Relaxed point defects in CoMo3Ge8 (C2/m)

Each is one defect in a periodic cell, named by the atoms that it adds and removes. Nearby atoms may have rearranged, and its site needn't be the most stable one. Unless it was free, the lattice is the bulk crystal's, which may come from another functional.

As in place of one Mo atom (AsCo8Ge64Mo23, net moment 0.5 μB), relaxed in r2SCAN:
96
Lattice="9.3242 0 0.0072 0 -9.3566 0 9.3094 -18.7133 -16.4247" pbc="T T T"
Co 13.914 -23.389 -16.344
As 17.985 -23.391 -16.335
Ge 11.588 -23.39 -15.171
Ge 9.356 -25.865 -15.086
Ge 13.985 -25.716 -15.084
Ge 13.985 -21.064 -15.084
Ge 9.356 -20.915 -15.086
Ge 11.653 -18.712 -15.073
Ge 16.345 -18.712 -15.128
Ge 15.973 -23.39 -14.952
Ge 9.415 -23.39 -13.6
Ge 13.768 -23.39 -13.552
Ge 11.659 -21.054 -13.628
Ge 16.324 -21.048 -13.63
Ge 9.291 -18.712 -13.583
Ge 14.017 -18.712 -13.635
Ge 11.659 -16.369 -13.628
Ge 16.323 -16.376 -13.63
Mo 9.328 -21.038 -12.297
Mo 13.994 -21.038 -12.295
Co 7.008 -18.711 -12.31
Mo 11.665 -18.712 -12.293
Mo 9.328 -16.386 -12.297
Mo 13.994 -16.385 -12.295
Mo 16.286 -14.034 -12.284
Co 11.698 -14.034 -12.12
Ge 11.666 -21.06 -10.966
Ge 7.002 -21.038 -10.982
Ge 9.318 -18.712 -10.955
Ge 14.034 -18.712 -11.007
Ge 7.002 -16.386 -10.982
Ge 11.666 -16.363 -10.966
Ge 9.335 -14.034 -11.005
Ge 14.003 -14.033 -10.937
Ge 6.969 -18.712 -9.503
Ge 11.692 -18.712 -9.536
Ge 9.331 -16.361 -9.541
Ge 13.993 -16.386 -9.53
Ge 7.027 -14.034 -9.539
Ge 11.633 -14.033 -9.5
Ge 9.331 -11.706 -9.541
Ge 13.993 -11.681 -9.53
Mo 9.34 -18.712 -8.212
Mo 7.002 -16.378 -8.213
Mo 11.667 -16.372 -8.205
Mo 4.678 -14.033 -8.211
Co 9.329 -14.033 -8.214
Mo 7.002 -11.689 -8.213
Mo 11.667 -11.696 -8.206
Co 4.667 -9.355 -8.209
Ge 4.678 -16.385 -6.886
Ge 9.34 -16.364 -6.884
Ge 7.048 -14.034 -6.92
Ge 11.647 -14.033 -6.871
Ge 4.678 -11.682 -6.886
Ge 9.34 -11.703 -6.884
Ge 6.985 -9.355 -6.881
Ge 11.707 -9.355 -6.914
Ge 4.703 -14.034 -5.46
Ge 9.356 -9.355 -5.465
Ge 9.295 -14.034 -5.406
Ge 7.005 -11.703 -5.447
Ge 11.671 -11.68 -5.445
Ge 4.639 -9.355 -5.413
Ge 7.005 -7.008 -5.446
Ge 11.671 -7.03 -5.445
Co 6.998 -14.034 -4.17
Mo 11.667 -14.033 -4.139
Mo 4.679 -11.69 -4.125
Mo 9.344 -11.678 -4.135
Co 2.362 -9.355 -4.143
Mo 7.006 -9.355 -4.117
Mo 4.679 -7.02 -4.125
Mo 9.344 -7.033 -4.135
Ge 2.357 -11.686 -2.796
Ge 7.024 -11.706 -2.79
Ge 4.662 -9.355 -2.782
Ge 9.383 -9.355 -2.83
Ge 2.357 -7.024 -2.796
Ge 7.024 -7.004 -2.79
Ge 4.593 -4.677 -2.843
Ge 9.314 -4.677 -2.809
Ge 6.679 -4.677 -1.424
Ge 2.323 -9.355 -1.308
Ge 7.031 -9.355 -1.344
Ge 9.379 -7.114 -1.348
Ge 4.667 -7.019 -1.337
Ge 2.31 -4.677 -1.322
Ge 4.666 -2.335 -1.337
Ge 9.379 -2.239 -1.348
Mo 4.687 -9.355 -0.004
Co 9.313 -9.355 -0.014
Mo 2.384 -7.05 0.001
Mo 7.021 -7.01 -0.008
Mo 2.384 -2.303 0.001
Mo 7.021 -2.344 -0.008

As in place of one Co atom (AsCo7Ge64Mo24, net moment 1.6 μB), relaxed in r2SCAN:
96
Lattice="9.3242 0 0.0072 0 -9.3566 0 9.3094 -18.7133 -16.4247" pbc="T T T"
Mo 16.309 -25.738 -16.412
Mo 9.329 -23.39 -16.418
Co 13.982 -23.386 -16.39
Mo 16.315 -21.049 -16.413
Ge 13.98 -25.708 -15.088
Ge 11.701 -23.39 -15.123
Ge 16.3 -23.392 -15.079
Ge 9.362 -21.096 -15.065
Ge 13.979 -21.076 -15.087
Ge 11.6 -18.714 -15.082
Ge 9.373 -25.651 -15.046
Ge 16.098 -18.725 -14.943
Ge 9.36 -23.379 -13.629
Ge 13.954 -23.392 -13.592
Ge 11.658 -21.069 -13.622
Ge 16.32 -21.05 -13.623
Ge 9.3 -18.716 -13.557
Ge 13.882 -18.714 -13.633
Ge 11.663 -16.359 -13.621
Ge 16.319 -16.383 -13.626
Mo 9.323 -21.063 -12.282
Mo 13.984 -21.057 -12.293
Mo 11.664 -18.714 -12.259
Co 16.284 -18.713 -12.306
Mo 9.325 -16.363 -12.289
Mo 13.987 -16.374 -12.295
Mo 7 -14.037 -12.308
Co 11.68 -14.034 -12.293
Ge 11.661 -21.069 -10.97
Ge 6.997 -21.038 -10.979
Ge 9.29 -18.712 -10.964
Ge 14.038 -18.715 -11.003
Ge 6.998 -16.39 -10.981
Ge 11.661 -16.36 -10.97
Ge 9.369 -14.036 -10.997
Ge 13.965 -14.036 -10.967
Ge 6.959 -18.714 -9.498
Ge 11.674 -18.714 -9.537
Ge 9.325 -16.362 -9.532
Ge 13.987 -16.384 -9.533
Ge 7.016 -14.036 -9.547
Ge 11.623 -14.036 -9.499
Ge 9.324 -11.708 -9.532
Ge 13.986 -11.689 -9.533
Mo 9.329 -18.713 -8.212
Mo 6.999 -16.375 -8.211
Mo 11.665 -16.373 -8.205
Mo 4.671 -14.036 -8.215
Co 9.326 -14.034 -8.193
Mo 6.999 -11.697 -8.211
Mo 11.664 -11.699 -8.205
Co 4.657 -9.359 -8.209
Ge 4.675 -16.384 -6.883
Ge 9.338 -16.363 -6.881
Ge 7.04 -14.035 -6.921
Ge 11.653 -14.035 -6.874
Ge 4.675 -11.687 -6.883
Ge 9.338 -11.706 -6.88
Ge 6.985 -9.357 -6.881
Ge 11.694 -9.357 -6.908
Ge 4.7 -14.036 -5.449
Ge 9.308 -14.035 -5.423
Ge 7.003 -11.714 -5.437
Ge 11.669 -11.682 -5.442
Ge 4.656 -9.358 -5.43
Ge 9.329 -9.355 -5.45
Ge 7.004 -7 -5.436
Ge 11.667 -7.032 -5.442
Co 11.689 -9.356 -4.235
Mo 2.344 -14.035 -4.126
Co 7.037 -14.039 -4.136
Mo 4.678 -11.705 -4.12
Mo 9.338 -11.708 -4.13
Mo 6.973 -9.356 -4.128
Mo 4.678 -7.011 -4.119
Mo 9.339 -7.004 -4.124
Ge 9.44 -9.358 -2.858
Ge 2.353 -11.69 -2.794
Ge 7.017 -11.707 -2.782
Ge 4.499 -9.357 -2.805
Ge 2.358 -7.022 -2.794
Ge 7.013 -7.012 -2.782
Ge 4.73 -4.679 -2.827
Ge 9.317 -4.665 -2.785
Ge 6.774 -9.367 -1.46
Ge 9.37 -6.927 -1.369
Ge 2.249 -9.359 -1.255
Ge 4.673 -7.002 -1.329
Ge 2.384 -4.676 -1.346
Ge 6.962 -4.678 -1.275
Ge 4.669 -2.356 -1.331
Ge 9.362 -2.391 -1.348
Mo 4.638 -9.359 -0.001
As 8.757 -9.246 -0.001
Mo 2.38 -6.993 -0.001
Mo 2.37 -2.361 -0.001

As in place of one Ge atom (AsCo8Ge63Mo24, net moment 0.3 μB), relaxed in r2SCAN:
96
Lattice="9.3242 0 0.0072 0 -9.3566 0 9.3094 -18.7133 -16.4247" pbc="T T T"
Mo 11.642 -25.73 -16.421
Co 13.949 -23.39 -16.396
Mo 11.642 -21.05 -16.421
Co 18.615 -18.712 -16.402
Ge 9.314 -25.744 -15.091
Ge 13.977 -25.713 -15.087
Ge 11.686 -23.39 -15.123
Ge 13.977 -21.067 -15.087
Ge 9.314 -21.037 -15.091
Ge 11.621 -18.712 -15.084
Ge 16.344 -18.712 -15.118
Ge 16.291 -23.39 -15.033
Ge 9.348 -23.39 -13.645
Ge 13.93 -23.39 -13.599
Ge 11.643 -21.062 -13.642
Ge 16.304 -21.029 -13.632
Ge 9.278 -18.712 -13.609
Ge 13.994 -18.712 -13.648
Ge 11.643 -16.361 -13.642
Ge 16.304 -16.395 -13.632
Co 11.664 -23.39 -12.319
Mo 9.313 -21.054 -12.315
Mo 13.976 -21.049 -12.31
Co 7.002 -18.712 -12.328
Mo 11.646 -18.712 -12.31
Mo 9.313 -16.37 -12.315
Mo 13.976 -16.375 -12.31
Mo 6.984 -14.034 -12.307
Ge 11.65 -21.064 -10.982
Ge 6.988 -21.04 -10.984
Ge 9.291 -18.712 -10.977
Ge 14.022 -18.712 -11.017
Ge 6.988 -16.384 -10.984
Ge 11.65 -16.359 -10.982
Ge 9.357 -14.034 -11.016
Ge 13.955 -14.033 -10.971
Ge 6.945 -18.712 -9.504
Ge 11.673 -18.712 -9.544
Ge 9.316 -16.362 -9.539
Ge 13.977 -16.386 -9.535
Ge 7.01 -14.033 -9.548
Ge 11.608 -14.033 -9.5
Ge 9.316 -11.705 -9.539
Ge 13.977 -11.681 -9.535
Mo 9.321 -18.712 -8.21
Mo 6.99 -16.376 -8.213
Mo 11.652 -16.37 -8.206
Mo 4.658 -14.033 -8.216
Co 9.304 -14.034 -8.198
Mo 6.99 -11.69 -8.213
Mo 11.652 -11.696 -8.206
Co 13.963 -9.355 -8.191
Ge 4.662 -16.387 -6.884
Ge 9.324 -16.36 -6.88
Ge 7.026 -14.033 -6.918
Ge 11.634 -14.033 -6.87
Ge 4.662 -11.679 -6.884
Ge 9.324 -11.707 -6.88
Ge 6.97 -9.355 -6.873
Ge 11.69 -9.355 -6.912
Ge 4.689 -14.033 -5.445
Ge 9.288 -14.034 -5.406
Ge 6.989 -11.719 -5.439
Ge 11.653 -11.68 -5.43
Ge 4.623 -9.355 -5.4
Ge 9.344 -9.355 -5.44
Ge 6.989 -6.992 -5.439
Ge 11.653 -7.03 -5.43
Co 7.024 -14.034 -4.193
Mo 4.663 -11.7 -4.1
Mo 9.323 -11.694 -4.101
Co 2.354 -9.355 -4.106
Mo 6.992 -9.355 -4.1
Mo 4.663 -7.01 -4.1
Mo 9.323 -7.017 -4.101
Mo 2.329 -4.677 -4.105
Ge 2.334 -11.683 -2.777
Ge 6.999 -11.685 -2.785
Ge 4.638 -9.355 -2.767
Ge 9.368 -9.355 -2.809
Ge 2.334 -7.027 -2.777
Ge 6.999 -7.025 -2.785
Ge 4.69 -4.677 -2.817
Ge 9.304 -4.677 -2.774
Ge 2.29 -9.355 -1.293
Ge 7.021 -9.355 -1.327
Ge 4.652 -7.014 -1.328
Ge 9.327 -7.034 -1.326
Ge 2.355 -4.677 -1.335
Ge 4.652 -2.34 -1.328
Ge 9.327 -2.32 -1.326
As 6.953 -4.677 -1.234
Mo 4.668 -9.355 0.004
Mo 6.994 -6.998 0.001
Mo 9.304 -4.677 -0.004
Mo 6.994 -2.356 0.001
